Relaxed structures from a DFT study of the fcc Cu(111) / 12 F atoms per nm² / fcc Cu(111) junction

They can include metastable forms and reference structures, such as a clean host or a free molecule. Learned potentials proposed many of the starting structures, and made any amorphous part.

The stack (Cu120F8), relaxed in r2SCAN under constraints:
128
Lattice="8.7591 0 0 -4.3796 7.5856 0 0 0 34" pbc="T T F"
Cu 2.92 0 6.5
Cu 7.299 0 6.5
Cu 0.73 1.264 6.5
Cu 5.109 1.264 6.5
Cu -1.46 2.529 6.5
Cu 2.92 2.529 6.5
Cu 0.73 3.793 6.5
Cu 5.109 3.793 6.5
Cu -1.46 5.057 6.5
Cu 2.92 5.057 6.5
Cu -3.65 6.321 6.5
Cu 0.73 6.321 6.5
Cu 1.46 0 8.565
Cu 5.839 0 8.565
Cu -0.73 1.264 8.565
Cu 3.65 1.264 8.565
Cu 1.46 2.529 8.565
Cu 5.839 2.529 8.565
Cu -0.73 3.793 8.565
Cu 3.65 3.793 8.565
Cu -2.92 5.057 8.565
Cu 1.46 5.057 8.565
Cu -0.73 6.321 8.565
Cu 3.65 6.321 8.565
Cu 4.395 0.002 10.621
Cu 2.201 1.265 10.615
Cu 6.578 1.267 10.621
Cu 0.01 2.533 10.621
Cu 4.39 2.524 10.621
Cu -2.178 3.793 10.615
Cu 2.198 3.79 10.621
Cu 0.015 5.056 10.621
Cu 4.392 5.06 10.625
Cu -2.181 6.322 10.625
Cu 2.199 6.322 10.616
Cu -4.367 7.584 10.625
Cu 2.944 0.006 12.681
Cu 7.311 0.003 12.68
Cu 0.749 1.272 12.679
Cu 5.128 1.264 12.708
Cu -1.441 2.529 12.692
Cu 2.939 2.53 12.693
Cu 0.749 3.794 12.708
Cu 5.129 3.786 12.68
Cu -1.435 5.052 12.681
Cu 2.931 5.055 12.68
Cu -3.631 6.322 12.705
Cu 0.747 6.321 12.694
Cu 4.406 0.013 14.723
Cu 2.2 1.254 14.697
Cu 6.573 1.266 14.721
Cu 0.023 2.542 14.721
Cu 4.404 2.516 14.723
Cu -2.179 3.805 14.697
Cu 2.194 3.792 14.722
Cu 0.027 5.044 14.725
Cu 4.415 5.088 14.715
Cu -2.207 6.322 14.716
Cu 2.22 6.323 14.698
Cu -4.344 7.557 14.715
F -0.707 1.242 16.319
F 3.67 3.828 16.32
F -0.754 6.33 16.319
F 5.112 1.277 16.55
F 0.733 3.804 16.551
F 2.171 1.231 16.699
F -2.207 3.841 16.699
F 2.238 6.331 16.701
Cu 5.831 0.009 18.325
Cu -0.726 1.258 18.338
Cu 3.648 1.274 18.326
Cu 1.456 2.539 18.328
Cu 5.836 2.531 18.327
Cu -0.731 3.796 18.326
Cu 3.653 3.812 18.338
Cu -2.939 5.09 18.336
Cu 1.451 5.062 18.325
Cu -0.749 6.328 18.337
Cu 3.677 6.328 18.335
Cu -2.939 7.567 18.336
Cu 4.374 0.008 20.348
Cu 6.565 1.269 20.348
Cu -0.003 2.535 20.349
Cu 4.376 2.535 20.349
Cu 2.185 3.802 20.348
Cu -0.005 5.063 20.348
Cu -0.005 0.009 20.359
Cu 2.19 1.28 20.354
Cu 6.569 3.791 20.354
Cu 4.374 5.062 20.359
Cu -2.192 6.328 20.358
Cu 2.174 6.328 20.352
Cu 2.919 0.009 22.415
Cu 7.297 0.006 22.416
Cu 0.731 1.272 22.416
Cu 5.11 1.271 22.418
Cu -1.459 2.532 22.421
Cu 2.921 2.539 22.421
Cu 0.73 3.8 22.418
Cu 5.111 3.799 22.416
Cu -1.461 5.062 22.415
Cu 2.918 5.065 22.416
Cu -3.649 6.328 22.419
Cu 0.726 6.328 22.421
Cu 1.469 0.007 24.474
Cu 5.849 0.007 24.474
Cu -0.721 1.272 24.474
Cu 3.659 1.272 24.474
Cu 1.469 2.536 24.474
Cu 5.849 2.536 24.474
Cu -0.721 3.8 24.474
Cu 3.659 3.8 24.474
Cu -2.91 5.064 24.474
Cu 1.469 5.064 24.474
Cu -0.721 6.329 24.474
Cu 3.659 6.329 24.474
Cu 0.009 0.007 26.539
Cu 4.389 0.007 26.539
Cu 2.199 1.272 26.539
Cu 6.579 1.272 26.539
Cu 0.009 2.536 26.539
Cu 4.389 2.536 26.539
Cu -2.18 3.8 26.539
Cu 2.199 3.8 26.539
Cu 0.009 5.064 26.539
Cu 4.389 5.064 26.539
Cu -2.18 6.329 26.539
Cu 2.199 6.329 26.539

The stack (Cu120F8), relaxed in r2SCAN under constraints:
128
Lattice="8.7591 0 0 -4.3796 7.5856 0 0 0 34" pbc="T T F"
Cu 2.92 0 6.5
Cu 7.299 0 6.5
Cu 0.73 1.264 6.5
Cu 5.109 1.264 6.5
Cu -1.46 2.529 6.5
Cu 2.92 2.529 6.5
Cu 0.73 3.793 6.5
Cu 5.109 3.793 6.5
Cu -1.46 5.057 6.5
Cu 2.92 5.057 6.5
Cu -3.65 6.321 6.5
Cu 0.73 6.321 6.5
Cu 1.46 0 8.565
Cu 5.839 0 8.565
Cu -0.73 1.264 8.565
Cu 3.65 1.264 8.565
Cu 1.46 2.529 8.565
Cu 5.839 2.529 8.565
Cu -0.73 3.793 8.565
Cu 3.65 3.793 8.565
Cu -2.92 5.057 8.565
Cu 1.46 5.057 8.565
Cu -0.73 6.321 8.565
Cu 3.65 6.321 8.565
Cu 2.203 1.264 10.625
Cu 6.578 1.262 10.624
Cu 0.01 2.527 10.62
Cu 4.388 2.526 10.625
Cu -2.18 3.791 10.614
Cu 2.2 3.793 10.614
Cu 0.009 5.058 10.625
Cu 4.39 5.057 10.62
Cu -2.177 6.32 10.625
Cu 2.199 6.322 10.624
Cu -4.368 7.585 10.613
Cu 0.01 7.585 10.626
Cu 0.745 1.262 12.684
Cu 5.124 1.263 12.692
Cu -1.445 2.527 12.682
Cu 2.932 2.533 12.689
Cu 0.746 3.791 12.683
Cu 5.126 3.791 12.682
Cu -1.448 5.05 12.688
Cu 2.934 5.056 12.683
Cu -3.636 6.321 12.684
Cu 0.744 6.319 12.693
Cu -1.444 7.584 12.694
Cu 2.942 7.584 12.689
Cu 3.677 1.242 14.727
Cu 8.033 1.247 14.703
Cu 1.495 2.524 14.704
Cu 5.852 2.52 14.696
Cu -0.723 3.808 14.7
Cu 3.657 3.773 14.7
Cu -2.885 5.056 14.702
Cu 1.472 5.06 14.698
Cu -0.702 6.339 14.727
Cu 3.653 6.334 14.704
Cu -2.898 7.582 14.698
Cu 1.45 7.583 14.725
F 0.016 2.517 16.311
F 4.402 5.038 16.311
F 3.041 2.326 16.48
F -1.326 5.255 16.477
F 2.721 7.575 16.47
F 5.914 2.614 16.696
F 1.542 4.932 16.7
F -3.031 7.572 16.696
Cu 2.238 1.206 18.309
Cu 6.586 1.179 18.305
Cu 4.389 2.449 18.308
Cu 0.022 2.47 18.33
Cu 2.221 3.72 18.331
Cu 6.598 3.74 18.343
Cu 0.008 5.014 18.312
Cu 4.403 4.998 18.33
Cu -2.141 6.253 18.307
Cu 2.205 6.282 18.312
Cu 4.392 7.525 18.335
Cu 0.025 7.527 18.406
Cu 0.755 1.208 20.345
Cu 2.943 2.467 20.332
Cu 7.328 2.46 20.345
Cu 0.751 3.729 20.344
Cu 5.127 3.733 20.347
Cu -1.437 4.991 20.336
Cu 2.947 4.997 20.344
Cu 5.136 6.254 20.344
Cu 2.947 7.522 20.333
Cu 5.143 1.216 20.363
Cu 0.762 6.246 20.367
Cu -1.452 7.522 20.364
Cu 3.678 1.202 22.41
Cu 8.057 1.2 22.412
Cu 1.491 2.464 22.411
Cu 5.871 2.47 22.414
Cu -0.701 3.73 22.412
Cu 3.678 3.728 22.412
Cu 1.491 4.988 22.415
Cu 5.87 4.994 22.412
Cu -0.702 6.257 22.412
Cu 3.677 6.257 22.412
Cu -2.897 7.522 22.414
Cu 1.491 7.523 22.411
Cu 2.229 1.2 24.469
Cu 6.608 1.2 24.469
Cu 0.039 2.464 24.469
Cu 4.419 2.464 24.469
Cu -2.151 3.729 24.469
Cu 2.229 3.729 24.469
Cu 0.039 4.993 24.469
Cu 4.419 4.993 24.469
Cu -2.151 6.257 24.469
Cu 2.229 6.257 24.469
Cu -4.34 7.522 24.469
Cu 0.039 7.522 24.469
Cu 0.769 1.2 26.534
Cu 5.149 1.2 26.534
Cu -1.421 2.464 26.534
Cu 2.959 2.464 26.534
Cu 0.769 3.729 26.534
Cu 5.149 3.729 26.534
Cu -1.421 4.993 26.534
Cu 2.959 4.993 26.534
Cu -3.61 6.257 26.534
Cu 0.769 6.257 26.534
Cu -1.421 7.522 26.534
Cu 2.959 7.522 26.534

The stack (Cu120F8), relaxed in r2SCAN under constraints:
128
Lattice="8.7591 0 0 -4.3796 7.5856 0 0 0 34" pbc="T T F"
Cu 2.92 0 6.5
Cu 7.299 0 6.5
Cu 0.73 1.264 6.5
Cu 5.109 1.264 6.5
Cu -1.46 2.529 6.5
Cu 2.92 2.529 6.5
Cu 0.73 3.793 6.5
Cu 5.109 3.793 6.5
Cu -1.46 5.057 6.5
Cu 2.92 5.057 6.5
Cu -3.65 6.321 6.5
Cu 0.73 6.321 6.5
Cu 1.46 0 8.565
Cu 5.839 0 8.565
Cu -0.73 1.264 8.565
Cu 3.65 1.264 8.565
Cu 1.46 2.529 8.565
Cu 5.839 2.529 8.565
Cu -0.73 3.793 8.565
Cu 3.65 3.793 8.565
Cu -2.92 5.057 8.565
Cu 1.46 5.057 8.565
Cu -0.73 6.321 8.565
Cu 3.65 6.321 8.565
Cu 0.011 0.003 10.62
Cu 2.2 1.263 10.627
Cu 6.578 1.264 10.613
Cu 0.013 2.53 10.62
Cu 4.391 2.527 10.612
Cu -2.175 3.798 10.618
Cu 2.203 3.794 10.618
Cu 0.011 5.06 10.629
Cu 4.391 5.06 10.62
Cu -2.177 6.324 10.63
Cu 2.199 6.32 10.626
Cu 0.006 7.579 10.625
Cu 2.932 0.002 12.711
Cu 7.312 0.014 12.68
Cu 0.745 1.267 12.694
Cu 5.119 1.253 12.673
Cu -1.445 2.526 12.669
Cu 2.951 2.534 12.678
Cu 0.755 3.798 12.683
Cu 5.124 3.789 12.67
Cu -1.441 5.062 12.698
Cu 2.938 5.058 12.695
Cu -3.634 6.331 12.685
Cu 0.748 6.32 12.712
Cu -0.699 1.28 14.72
Cu 3.664 1.251 14.714
Cu 1.488 2.533 14.68
Cu 5.862 2.538 14.657
Cu -0.717 3.804 14.69
Cu 3.671 3.811 14.721
Cu -2.892 5.059 14.691
Cu 1.47 5.054 14.741
Cu 3.664 6.335 14.683
Cu -2.903 7.579 14.741
Cu 1.466 7.577 14.715
Cu -0.721 6.309 14.751
F 5.211 1.435 16.327
F 2.717 2.504 16.363
F -0.702 2.715 16.444
F 4.899 4.529 16.437
F 3.009 7.398 16.359
F 1.31 0.102 16.769
F 1.637 4.975 16.768
F -0.714 6.335 16.792
Cu 5.188 1.401 18.345
Cu 2.995 0.136 18.387
Cu 7.362 0.11 18.361
Cu 0.784 1.393 18.395
Cu 2.984 2.638 18.361
Cu -1.384 2.658 18.363
Cu 0.792 3.898 18.404
Cu 5.184 3.925 18.362
Cu -1.401 5.161 18.425
Cu 3.003 5.169 18.395
Cu -3.591 6.428 18.407
Cu 0.809 6.456 18.388
Cu 0.057 0.125 20.415
Cu 4.452 0.128 20.389
Cu 2.264 1.384 20.401
Cu 6.639 1.387 20.38
Cu 0.077 2.65 20.4
Cu 4.449 2.651 20.379
Cu -2.123 3.911 20.393
Cu 2.267 3.905 20.413
Cu 0.075 5.18 20.43
Cu 4.445 5.185 20.4
Cu -2.122 6.449 20.43
Cu 2.254 6.447 20.402
Cu 1.522 0.129 22.473
Cu 5.904 0.127 22.465
Cu -0.67 1.392 22.466
Cu 3.717 1.39 22.465
Cu 1.524 2.651 22.473
Cu 5.903 2.651 22.457
Cu -0.669 3.914 22.471
Cu 3.721 3.914 22.465
Cu -2.857 5.177 22.471
Cu 1.531 5.18 22.473
Cu -0.662 6.45 22.475
Cu 3.713 6.445 22.473
Cu 2.974 0.125 24.526
Cu 7.354 0.125 24.526
Cu 0.785 1.389 24.526
Cu 5.164 1.389 24.526
Cu -1.405 2.654 24.526
Cu 2.974 2.654 24.526
Cu 0.785 3.918 24.526
Cu 5.164 3.918 24.526
Cu -1.405 5.182 24.526
Cu 2.974 5.182 24.526
Cu -3.595 6.447 24.526
Cu 0.785 6.447 24.526
Cu 0.055 0.125 26.591
Cu 4.434 0.125 26.591
Cu 2.244 1.389 26.591
Cu 6.624 1.389 26.591
Cu 0.055 2.654 26.591
Cu 4.434 2.654 26.591
Cu -2.135 3.918 26.591
Cu 2.244 3.918 26.591
Cu 0.055 5.182 26.591
Cu 4.434 5.182 26.591
Cu -2.135 6.447 26.591
Cu 2.244 6.447 26.591

The stack (Cu120F8), relaxed in r2SCAN under constraints:
128
Lattice="8.7591 0 0 -4.3796 7.5856 0 0 0 34" pbc="T T F"
Cu 2.92 0 6.5
Cu 7.299 0 6.5
Cu 0.73 1.264 6.5
Cu 5.109 1.264 6.5
Cu -1.46 2.529 6.5
Cu 2.92 2.529 6.5
Cu 0.73 3.793 6.5
Cu 5.109 3.793 6.5
Cu -1.46 5.057 6.5
Cu 2.92 5.057 6.5
Cu -3.65 6.321 6.5
Cu 0.73 6.321 6.5
Cu 1.46 0 8.565
Cu 5.839 0 8.565
Cu -0.73 1.264 8.565
Cu 3.65 1.264 8.565
Cu 1.46 2.529 8.565
Cu 5.839 2.529 8.565
Cu -0.73 3.793 8.565
Cu 3.65 3.793 8.565
Cu -2.92 5.057 8.565
Cu 1.46 5.057 8.565
Cu -0.73 6.321 8.565
Cu 3.65 6.321 8.565
Cu 0.009 0.005 10.619
Cu 4.389 -0.001 10.621
Cu 2.202 1.263 10.621
Cu 6.582 1.266 10.622
Cu 0.009 2.529 10.622
Cu 4.389 2.524 10.619
Cu -2.177 3.792 10.624
Cu 2.203 3.793 10.621
Cu 0.017 5.057 10.619
Cu 4.389 5.057 10.623
Cu -2.177 6.322 10.623
Cu 2.203 6.321 10.621
Cu 2.938 0.002 12.701
Cu 0.751 1.265 12.687
Cu 5.132 1.263 12.686
Cu -1.441 2.527 12.702
Cu 2.935 2.533 12.687
Cu 0.745 3.788 12.687
Cu 5.119 3.78 12.67
Cu -1.426 5.057 12.672
Cu 2.934 5.057 12.702
Cu -3.64 6.334 12.669
Cu 0.745 6.326 12.688
Cu 2.935 7.582 12.688
Cu -2.901 5.056 14.633
Cu -0.718 1.276 14.702
Cu 3.663 1.254 14.698
Cu 1.48 2.527 14.695
Cu 5.874 2.547 14.724
Cu -0.737 3.788 14.728
Cu 3.676 3.817 14.728
Cu 1.49 5.057 14.698
Cu -0.737 6.327 14.729
Cu 3.676 6.297 14.725
Cu -2.885 7.566 14.723
Cu 1.48 7.585 14.695
F -0.021 0.081 16.333
F 4.362 2.422 16.334
F 0.148 5.042 16.336
F -1.513 2.681 16.58
F 3.149 5.04 16.587
F -1.517 7.395 16.576
F 1.497 2.512 16.7
F 1.494 7.574 16.7
Cu 2.234 1.243 18.331
Cu 6.614 1.259 18.331
Cu 0.031 2.516 18.328
Cu 4.425 2.525 18.337
Cu -2.163 3.801 18.301
Cu 2.234 3.786 18.327
Cu 0.03 5.044 18.338
Cu 4.446 5.044 18.301
Cu -2.163 6.287 18.301
Cu 2.234 6.302 18.328
Cu -4.334 7.563 18.337
Cu 0.03 7.572 18.328
Cu 3.688 1.249 20.346
Cu -0.691 1.253 20.346
Cu 1.499 2.517 20.343
Cu -2.88 5.044 20.312
Cu 1.502 5.044 20.345
Cu 1.499 7.572 20.343
Cu 5.878 2.512 20.351
Cu -0.687 3.778 20.35
Cu 3.686 3.777 20.35
Cu -0.687 6.309 20.35
Cu 3.686 6.311 20.35
Cu -2.881 7.575 20.351
Cu 5.142 1.249 22.414
Cu 0.763 1.253 22.414
Cu -1.427 2.516 22.412
Cu 2.952 2.513 22.414
Cu 0.766 3.78 22.415
Cu 5.146 3.783 22.403
Cu -1.432 5.044 22.403
Cu 2.955 5.044 22.411
Cu -3.613 6.305 22.403
Cu 0.766 6.308 22.415
Cu -1.427 7.571 22.412
Cu 2.952 7.574 22.414
Cu 2.213 1.251 24.468
Cu 6.592 1.251 24.468
Cu 0.023 2.515 24.468
Cu 4.402 2.515 24.468
Cu -2.167 3.779 24.468
Cu 2.213 3.779 24.468
Cu 0.023 5.044 24.468
Cu 4.402 5.044 24.468
Cu -2.167 6.308 24.468
Cu 2.213 6.308 24.468
Cu -4.357 7.572 24.468
Cu 0.023 7.572 24.468
Cu -0.707 1.251 26.532
Cu 3.672 1.251 26.532
Cu 1.483 2.515 26.532
Cu 5.862 2.515 26.532
Cu -0.707 3.779 26.532
Cu 3.672 3.779 26.532
Cu -2.897 5.044 26.532
Cu 1.483 5.044 26.532
Cu -0.707 6.308 26.532
Cu 3.672 6.308 26.532
Cu -2.897 7.572 26.532
Cu 1.483 7.572 26.532

The stack (Cu120F8), relaxed in r2SCAN under constraints:
128
Lattice="8.7591 0 0 -4.3796 7.5856 0 0 0 34" pbc="T T F"
Cu 2.92 0 6.5
Cu 7.299 0 6.5
Cu 0.73 1.264 6.5
Cu 5.109 1.264 6.5
Cu -1.46 2.529 6.5
Cu 2.92 2.529 6.5
Cu 0.73 3.793 6.5
Cu 5.109 3.793 6.5
Cu -1.46 5.057 6.5
Cu 2.92 5.057 6.5
Cu -3.65 6.321 6.5
Cu 0.73 6.321 6.5
Cu 1.46 0 8.565
Cu 5.839 0 8.565
Cu -0.73 1.264 8.565
Cu 3.65 1.264 8.565
Cu 1.46 2.529 8.565
Cu 5.839 2.529 8.565
Cu -0.73 3.793 8.565
Cu 3.65 3.793 8.565
Cu -2.92 5.057 8.565
Cu 1.46 5.057 8.565
Cu -0.73 6.321 8.565
Cu 3.65 6.321 8.565
Cu 0.011 0.004 10.62
Cu 4.389 0 10.62
Cu 2.206 1.266 10.619
Cu 6.583 1.269 10.626
Cu 0.007 2.531 10.627
Cu 4.393 2.531 10.62
Cu -2.176 3.793 10.628
Cu 2.205 3.795 10.616
Cu 0.011 5.059 10.621
Cu 4.389 5.063 10.62
Cu -2.18 6.327 10.618
Cu 2.201 6.321 10.62
Cu 2.936 0.002 12.697
Cu 7.318 0.001 12.68
Cu 0.755 1.269 12.682
Cu 5.123 1.268 12.681
Cu -1.443 2.531 12.71
Cu 2.942 2.534 12.688
Cu 0.753 3.802 12.679
Cu 5.123 3.804 12.682
Cu -1.441 5.068 12.678
Cu 2.935 5.057 12.697
Cu -3.633 6.331 12.687
Cu 0.748 6.327 12.69
Cu 1.471 0.01 14.717
Cu 5.87 0.027 14.693
Cu -0.723 1.303 14.725
Cu 3.671 1.272 14.701
Cu 1.47 2.545 14.689
Cu 5.892 2.542 14.724
Cu -0.723 3.781 14.714
Cu 3.675 3.796 14.718
Cu -2.888 5.06 14.689
Cu 1.474 5.067 14.716
Cu -0.706 6.325 14.714
Cu 3.67 6.331 14.698
F 2.946 0.048 16.357
F 0.015 0.235 16.405
F 4.591 2.65 16.4
F 0.037 5.099 16.413
F 2.963 5.096 16.357
F 5.852 0.005 16.691
F 1.576 2.607 16.677
F -2.894 5.186 16.677
Cu 0.513 0.917 18.317
Cu 0.522 3.45 18.324
Cu 4.928 3.426 18.317
Cu -1.642 4.701 18.326
Cu 2.751 4.749 18.338
Cu 0.527 5.957 18.307
Cu -1.632 7.278 18.339
Cu 4.937 0.944 18.352
Cu 2.741 2.205 18.354
Cu 7.125 2.215 18.412
Cu 4.929 5.998 18.354
Cu 2.74 7.27 18.354
Cu -0.191 4.714 20.342
Cu 1.998 0.927 20.358
Cu 6.381 0.927 20.398
Cu -0.167 2.188 20.375
Cu 4.187 2.185 20.354
Cu 2.009 3.473 20.362
Cu 6.368 3.472 20.377
Cu 4.194 4.716 20.357
Cu -2.367 5.999 20.363
Cu 1.993 5.984 20.355
Cu -0.183 7.24 20.354
Cu 4.189 7.241 20.355
Cu 3.46 0.926 22.427
Cu 7.843 0.929 22.431
Cu 1.277 2.196 22.429
Cu 5.646 2.197 22.431
Cu -0.92 3.458 22.425
Cu 3.462 3.458 22.43
Cu 1.266 4.723 22.426
Cu 5.647 4.73 22.428
Cu -0.918 5.984 22.426
Cu 3.456 5.985 22.427
Cu 1.267 7.246 22.433
Cu -3.112 7.253 22.43
Cu 0.531 0.932 24.486
Cu 4.91 0.932 24.486
Cu 2.721 2.196 24.486
Cu 7.1 2.196 24.486
Cu 0.531 3.461 24.486
Cu 4.91 3.461 24.486
Cu -1.659 4.725 24.486
Cu 2.721 4.725 24.486
Cu 0.531 5.989 24.486
Cu 4.91 5.989 24.486
Cu -1.659 7.254 24.486
Cu 2.721 7.254 24.486
Cu 1.991 0.932 26.55
Cu 6.37 0.932 26.55
Cu -0.199 2.196 26.55
Cu 4.18 2.196 26.55
Cu 1.991 3.461 26.55
Cu 6.37 3.461 26.55
Cu -0.199 4.725 26.55
Cu 4.18 4.725 26.55
Cu -2.389 5.989 26.55
Cu 1.991 5.989 26.55
Cu -0.199 7.254 26.55
Cu 4.18 7.254 26.55

The stack (Cu119F8), relaxed in r2SCAN under constraints:
127
Lattice="8.7591 0 0 -4.3796 7.5856 0 0 0 34" pbc="T T F"
Cu 2.92 0 6.5
Cu 7.299 0 6.5
Cu 0.73 1.264 6.5
Cu 5.109 1.264 6.5
Cu -1.46 2.529 6.5
Cu 2.92 2.529 6.5
Cu 0.73 3.793 6.5
Cu 5.109 3.793 6.5
Cu -1.46 5.057 6.5
Cu 2.92 5.057 6.5
Cu -3.65 6.321 6.5
Cu 0.73 6.321 6.5
Cu 1.46 0 8.565
Cu 5.839 0 8.565
Cu -0.73 1.264 8.565
Cu 3.65 1.264 8.565
Cu 1.46 2.529 8.565
Cu 5.839 2.529 8.565
Cu -0.73 3.793 8.565
Cu 3.65 3.793 8.565
Cu -2.92 5.057 8.565
Cu 1.46 5.057 8.565
Cu -0.73 6.321 8.565
Cu 3.65 6.321 8.565
Cu 4.389 0.001 10.624
Cu 2.201 1.263 10.616
Cu 6.579 1.262 10.627
Cu 0.005 2.527 10.623
Cu 4.386 2.531 10.62
Cu -2.183 3.796 10.624
Cu 2.196 3.787 10.615
Cu 0.003 5.055 10.62
Cu 4.389 5.054 10.623
Cu -2.176 6.319 10.619
Cu 2.198 6.321 10.624
Cu -4.376 7.583 10.623
Cu 0.743 1.268 12.674
Cu 5.12 1.272 12.686
Cu -1.457 2.531 12.688
Cu 2.93 2.524 12.69
Cu 0.74 3.792 12.681
Cu 5.123 3.785 12.701
Cu 2.932 5.047 12.672
Cu -1.449 5.056 12.708
Cu -3.632 6.315 12.674
Cu 0.729 6.32 12.683
Cu -1.447 7.579 12.69
Cu 2.929 7.581 12.698
Cu 1.453 0 14.682
Cu 5.888 0.001 14.709
Cu 8.021 1.234 14.71
Cu 3.653 1.271 14.694
Cu 1.479 2.528 14.701
Cu 5.858 2.518 14.747
Cu -0.73 3.801 14.706
Cu 3.655 3.78 14.705
Cu -2.894 5.048 14.718
Cu 1.475 5.071 14.678
Cu -0.739 6.293 14.743
Cu 3.643 6.348 14.702
F 4.433 0.072 16.304
F -0.07 2.595 16.322
F 4.449 5.1 16.322
F 2.866 2.595 16.46
F -1.366 5.259 16.635
F 1.399 0.091 16.687
F 1.538 5.145 16.681
F 5.825 2.501 16.78
Cu 6.59 1.28 18.234
Cu 4.388 0.023 18.303
Cu 8.719 0.017 18.276
Cu 2.206 1.291 18.276
Cu -0.019 2.534 18.3
Cu 4.4 2.579 18.256
Cu 2.189 3.796 18.275
Cu -0.057 5.043 18.264
Cu 4.365 5.083 18.305
Cu -2.195 6.279 18.264
Cu 2.195 6.376 18.27
Cu 2.908 0.003 20.282
Cu 7.285 0.036 20.258
Cu 0.728 1.298 20.299
Cu 5.107 1.294 20.287
Cu 2.936 2.547 20.264
Cu -1.472 2.567 20.281
Cu 0.72 3.816 20.283
Cu 5.124 3.816 20.277
Cu -1.476 5.056 20.272
Cu 2.924 5.072 20.298
Cu -3.641 6.335 20.292
Cu 0.711 6.323 20.291
Cu 1.457 0.023 22.35
Cu 5.84 0.016 22.342
Cu -0.731 1.281 22.348
Cu 3.646 1.28 22.349
Cu 5.841 2.547 22.341
Cu 1.472 2.553 22.349
Cu -0.727 3.814 22.349
Cu 1.466 5.075 22.35
Cu 3.648 6.349 22.342
Cu 3.651 3.808 22.354
Cu -2.917 5.074 22.35
Cu -0.732 6.339 22.358
Cu 0.01 0.019 24.404
Cu 4.389 0.019 24.404
Cu 2.2 1.283 24.404
Cu 6.579 1.283 24.404
Cu 0.01 2.547 24.404
Cu 4.389 2.547 24.404
Cu -2.18 3.812 24.404
Cu 2.2 3.812 24.404
Cu 0.01 5.076 24.404
Cu 4.389 5.076 24.404
Cu -2.18 6.34 24.404
Cu 2.2 6.34 24.404
Cu 2.93 0.019 26.469
Cu 7.309 0.019 26.469
Cu 0.74 1.283 26.469
Cu 5.119 1.283 26.469
Cu -1.45 2.547 26.469
Cu 2.93 2.547 26.469
Cu 0.74 3.812 26.469
Cu 5.119 3.812 26.469
Cu -1.45 5.076 26.469
Cu 2.93 5.076 26.469
Cu -3.64 6.34 26.469
Cu 0.74 6.34 26.469

The stack (Cu121F8), relaxed in r2SCAN under constraints:
129
Lattice="8.7591 0 0 -4.3796 7.5856 0 0 0 34" pbc="T T F"
Cu 2.92 0 6.5
Cu 7.299 0 6.5
Cu 0.73 1.264 6.5
Cu 5.109 1.264 6.5
Cu -1.46 2.529 6.5
Cu 2.92 2.529 6.5
Cu 0.73 3.793 6.5
Cu 5.109 3.793 6.5
Cu -1.46 5.057 6.5
Cu 2.92 5.057 6.5
Cu -3.65 6.321 6.5
Cu 0.73 6.321 6.5
Cu 1.46 0 8.565
Cu 5.839 0 8.565
Cu -0.73 1.264 8.565
Cu 3.65 1.264 8.565
Cu 1.46 2.529 8.565
Cu 5.839 2.529 8.565
Cu -0.73 3.793 8.565
Cu 3.65 3.793 8.565
Cu -2.92 5.057 8.565
Cu 1.46 5.057 8.565
Cu -0.73 6.321 8.565
Cu 3.65 6.321 8.565
Cu 0.018 0 10.61
Cu 4.392 0 10.624
Cu 2.213 1.264 10.624
Cu 6.575 1.272 10.61
Cu 0.009 2.527 10.625
Cu 4.383 2.542 10.624
Cu -2.187 3.804 10.625
Cu 2.192 3.782 10.625
Cu 0.003 5.045 10.624
Cu 4.389 5.059 10.625
Cu -2.166 6.323 10.624
Cu 2.196 6.314 10.61
Cu 7.315 0 12.621
Cu 2.944 0.001 12.714
Cu 0.767 1.266 12.673
Cu 5.113 1.285 12.67
Cu -1.455 2.547 12.672
Cu 2.934 2.529 12.726
Cu 0.74 3.785 12.715
Cu 5.12 3.802 12.716
Cu 2.924 5.04 12.674
Cu -1.445 5.058 12.726
Cu -3.613 6.321 12.675
Cu 0.733 6.303 12.671
Cu 5.876 0.001 14.628
Cu 8.031 1.245 14.633
Cu 3.651 6.344 14.637
Cu 1.455 0.002 14.728
Cu 3.664 1.277 14.744
Cu 1.485 2.525 14.748
Cu 5.864 2.511 14.727
Cu -0.725 3.8 14.742
Cu 3.655 3.788 14.744
Cu -2.894 5.063 14.748
Cu 1.483 5.076 14.727
Cu -0.716 6.31 14.746
F 4.3 0.004 16.352
F 0.043 2.603 16.352
F 4.421 4.995 16.351
Cu 7.3 0.007 16.546
F 2.921 2.536 16.543
F -1.46 5.061 16.547
F 1.542 0.007 16.739
F 5.799 2.603 16.739
F 1.419 4.993 16.739
Cu 2.18 1.286 18.345
Cu 4.358 2.533 18.343
Cu -2.191 3.808 18.347
Cu 2.188 3.797 18.348
Cu -0.021 5.072 18.343
Cu -2.2 6.319 18.346
Cu 4.388 0.009 18.363
Cu -0.02 2.52 18.364
Cu 4.359 5.085 18.363
Cu 8.726 0.01 18.462
Cu 6.572 1.253 18.455
Cu 2.192 6.352 18.457
Cu 2.899 0.01 20.377
Cu 0.731 1.294 20.42
Cu 5.077 1.275 20.417
Cu 2.909 2.538 20.365
Cu -1.461 2.556 20.418
Cu 0.723 3.811 20.376
Cu 5.103 3.794 20.376
Cu 2.919 5.049 20.419
Cu -1.471 5.067 20.365
Cu 0.697 6.33 20.417
Cu 5.11 6.312 20.42
Cu 7.287 0.01 20.47
Cu 1.452 0.01 22.467
Cu 5.825 0.01 22.481
Cu -0.732 1.282 22.481
Cu 3.63 1.273 22.467
Cu 5.834 2.537 22.466
Cu 1.46 2.551 22.467
Cu -0.729 3.814 22.466
Cu 3.651 3.791 22.466
Cu 1.455 5.068 22.466
Cu 5.84 5.054 22.467
Cu -0.75 6.332 22.467
Cu 3.648 6.324 22.481
Cu 0.004 0.01 24.527
Cu 4.384 0.01 24.527
Cu 2.194 1.274 24.527
Cu 6.573 1.274 24.527
Cu 0.004 2.538 24.527
Cu 4.383 2.538 24.527
Cu -2.186 3.803 24.527
Cu 2.194 3.803 24.527
Cu 0.004 5.067 24.527
Cu 4.384 5.067 24.527
Cu -2.186 6.331 24.527
Cu 2.194 6.331 24.527
Cu 2.924 0.01 26.591
Cu 7.303 0.01 26.591
Cu 0.734 1.274 26.591
Cu 5.113 1.274 26.591
Cu -1.456 2.538 26.591
Cu 2.924 2.538 26.591
Cu 0.734 3.803 26.591
Cu 5.113 3.803 26.591
Cu -1.456 5.067 26.591
Cu 2.924 5.067 26.591
Cu -3.646 6.331 26.591
Cu 0.734 6.331 26.591
